Relaxed structures: P6/mmm YCu5(10-10) on Im-3m Cr(100)

3 cells of YCu5(10-10) on 7 of Cr(100), with [1-21-3] along [012]; the film is strained by +3.2% and −1.7% in the plane and −0.5% along its normal. The learned potential PET-MAD placed the film on the substrate, for up to three pairs of terminations. DFT then relaxed up to 6 Å on each side of the interface, with the rest of the substrate held and the rest of the film rigid, and the same atoms of each slab alone.

The strained slab of P6/mmm YCu5(10-10) alone (45 Cu and 9 Y atoms), relaxed in r2SCAN+rVV10:
54
Lattice="2.9508 5.9016 0 -8.8523 2.9508 0 0 0 25.6" pbc="T T F"
Cu -7.563 4.23 7.237
Cu -3.628 5.213 7.237
Cu 0.306 6.196 7.237
Cu -0.915 1.969 7.898
Cu -5.358 3.538 7.898
Cu -1.424 4.522 7.898
Cu 2.511 5.506 7.898
Cu -5.833 5.904 7.898
Cu -1.899 6.887 7.898
Cu -3.137 2.754 8.372
Cu 0.798 3.737 8.371
Cu -4.12 7.671 8.372
Cu -5.103 2.263 9.933
Cu -1.168 3.246 9.933
Y -7.563 4.229 9.922
Y -3.629 5.212 9.923
Y 0.305 6.196 9.923
Cu -6.087 7.181 9.933
Cu -3.135 2.754 11.362
Cu 0.8 3.738 11.363
Cu -4.118 7.672 11.362
Cu -0.921 2.017 12.059
Cu -5.348 3.492 12.059
Cu -1.413 4.476 12.059
Cu 2.521 5.459 12.059
Cu -5.839 5.951 12.059
Cu -1.905 6.935 12.059
Cu -7.561 4.229 12.785
Cu -3.627 5.213 12.785
Cu 0.307 6.197 12.785
Cu -0.676 0.785 14.182
Y -3.132 2.757 14.182
Y 0.802 3.741 14.182
Cu -5.594 4.72 14.182
Cu -1.66 5.703 14.182
Y -4.115 7.675 14.182
Cu -7.563 4.23 15.591
Cu -3.629 5.214 15.591
Cu 0.305 6.197 15.591
Cu -0.923 2.004 16.322
Cu -5.351 3.498 16.323
Cu -1.416 4.482 16.323
Cu 2.518 5.465 16.323
Cu -5.841 5.939 16.322
Cu -1.907 6.922 16.322
Cu -3.139 2.754 17.029
Cu 0.796 3.737 17.029
Cu -4.122 7.672 17.029
Cu -5.104 2.261 18.394
Cu -1.17 3.245 18.394
Y -7.561 4.228 18.378
Y -3.627 5.212 18.378
Y 0.307 6.195 18.378
Cu -6.088 7.179 18.394

The interface (56 Cr, 45 Cu and 9 Y atoms), relaxed in r2SCAN+rVV10:
110
Lattice="2.9508 5.9016 0 -8.8523 2.9508 0 0 0 38.4" pbc="T T F"
Cr -4.426 1.475 7.398
Cr -1.475 1.475 7.398
Cr -7.377 4.426 7.398
Cr -4.426 4.426 7.398
Cr -1.475 4.426 7.398
Cr 1.475 4.426 7.398
Cr -4.426 7.377 7.398
Cr 0 0 8.874
Cr -5.902 2.951 8.874
Cr -2.951 2.951 8.874
Cr 0 2.951 8.874
Cr -5.902 5.902 8.874
Cr -2.951 5.902 8.874
Cr 0 5.902 8.874
Cr -4.426 1.475 10.349
Cr -1.475 1.475 10.349
Cr -7.377 4.426 10.349
Cr -4.426 4.426 10.349
Cr -1.475 4.426 10.349
Cr 1.475 4.426 10.349
Cr -4.426 7.377 10.349
Cr 0 0 11.825
Cr -5.902 2.951 11.825
Cr -2.951 2.951 11.825
Cr 0 2.951 11.825
Cr -5.902 5.902 11.825
Cr -2.951 5.902 11.825
Cr 0 5.902 11.825
Cr -4.424 1.475 13.312
Cr -1.476 1.475 13.316
Cr -7.38 4.426 13.31
Cr -4.427 4.422 13.299
Cr -1.474 4.423 13.3
Cr 1.473 4.43 13.299
Cr -4.426 7.381 13.298
Cr -5.905 5.905 14.745
Cr 0 0.011 14.784
Cr -2.95 2.939 14.784
Cr -0.001 2.946 14.786
Cr -5.902 2.95 14.791
Cr -2.949 5.898 14.75
Cr -0.002 5.905 14.787
Cr -4.45 4.399 16.242
Cr 1.479 4.442 16.25
Cr -4.405 7.402 16.242
Cr -1.476 1.476 16.346
Cr -7.366 4.446 16.32
Cr -1.481 4.411 16.254
Cr -1.49 7.356 16.326
Cr -3.046 5.795 17.601
Cr -5.827 6.003 17.588
Cr -2.981 2.947 17.736
Cr -8.826 2.955 17.742
Cr 0.027 3.006 17.746
Cr -0.023 5.847 17.747
Cr -5.906 2.955 17.877
Cu -4.005 3.658 19.931
Y -1.48 1.496 20.03
Cu -0.007 4.446 19.958
Cu -4.853 8.266 19.965
Y -6.673 5.231 20.075
Y -2.196 6.624 20.073
Cu -1.995 4.026 21.401
Cu 1.983 4.883 21.409
Cu -5.898 2.984 21.484
Cu -3.658 2.3 22.111
Cu 0.204 3.216 22.116
Cu -8.149 3.667 22.129
Cu -4.198 4.731 22.139
Cu -0.219 5.699 22.109
Cu -4.662 7.139 22.14
Cu -1.481 1.506 22.865
Cu -6.414 5.439 22.863
Cu -2.448 6.433 22.863
Cu 0.484 1.991 24.261
Y -5.911 2.982 24.288
Y -1.975 3.971 24.264
Y 1.959 4.944 24.267
Cu -4.432 5.934 24.279
Cu -0.495 6.927 24.257
Cu -1.481 1.507 25.677
Cu -6.399 5.442 25.677
Cu -2.465 6.425 25.677
Cu -3.694 2.245 26.403
Cu 0.24 3.229 26.403
Cu -8.12 3.721 26.403
Cu -4.186 4.705 26.403
Cu -0.251 5.688 26.403
Cu -4.678 7.163 26.403
Cu -5.907 2.983 27.103
Cu -1.973 3.966 27.103
Cu 1.961 4.95 27.103
Y -1.487 1.506 28.549
Cu -3.942 3.476 28.523
Cu -0.007 4.46 28.523
Y -6.405 5.44 28.549
Y -2.471 6.424 28.549
Cu -4.925 8.394 28.523
Cu -5.911 2.982 30.08
Cu -1.976 3.966 30.08
Cu 1.958 4.95 30.08
Cu -3.692 2.196 30.572
Cu 0.242 3.18 30.572
Cu -8.13 3.768 30.572
Cu -4.196 4.752 30.572
Cu -0.261 5.736 30.572
Cu -4.676 7.114 30.572
Cu -1.486 1.507 31.254
Cu -6.404 5.441 31.254
Cu -2.469 6.425 31.254

The strained slab of P6/mmm YCu5(10-10) alone (45 Cu and 9 Y atoms), relaxed in r2SCAN+rVV10:
54
Lattice="2.9508 5.9016 0 -8.8523 2.9508 0 0 0 25.6" pbc="T T F"
Y -1.609 1.424 7.216
Cu -4.067 3.398 7.19
Cu -0.133 4.374 7.19
Y -6.53 5.356 7.216
Y -2.598 6.338 7.217
Cu -5.051 8.313 7.19
Cu -6.032 2.899 8.577
Cu -2.098 3.882 8.579
Cu 1.836 4.867 8.576
Cu -3.816 2.143 9.254
Cu 0.119 3.128 9.259
Cu -8.25 3.657 9.258
Cu -4.316 4.641 9.259
Cu -0.382 5.624 9.257
Cu -4.8 7.063 9.258
Cu -1.607 1.427 9.993
Cu -6.524 5.361 9.995
Cu -2.59 6.344 9.995
Cu 0.361 1.918 11.416
Y -6.034 2.901 11.43
Y -2.1 3.885 11.431
Y 1.834 4.869 11.43
Cu -4.557 5.853 11.416
Cu -0.622 6.836 11.416
Cu -1.605 1.427 12.822
Cu -6.523 5.362 12.822
Cu -2.589 6.345 12.822
Cu -3.818 2.165 13.548
Cu 0.116 3.149 13.548
Cu -8.244 3.641 13.548
Cu -4.31 4.624 13.548
Cu -0.375 5.608 13.548
Cu -4.802 7.083 13.548
Cu -6.031 2.902 14.248
Cu -2.097 3.886 14.248
Cu 1.838 4.87 14.248
Y -1.611 1.426 15.694
Cu -4.066 3.396 15.668
Cu -0.131 4.38 15.668
Y -6.529 5.36 15.694
Y -2.595 6.344 15.694
Cu -5.049 8.314 15.668
Cu -6.035 2.902 17.225
Cu -2.1 3.886 17.225
Cu 1.834 4.869 17.225
Cu -3.816 2.116 17.717
Cu 0.118 3.099 17.717
Cu -8.254 3.688 17.717
Cu -4.319 4.672 17.717
Cu -0.385 5.655 17.717
Cu -4.8 7.034 17.717
Cu -1.61 1.427 18.399
Cu -6.528 5.361 18.399
Cu -2.593 6.344 18.399
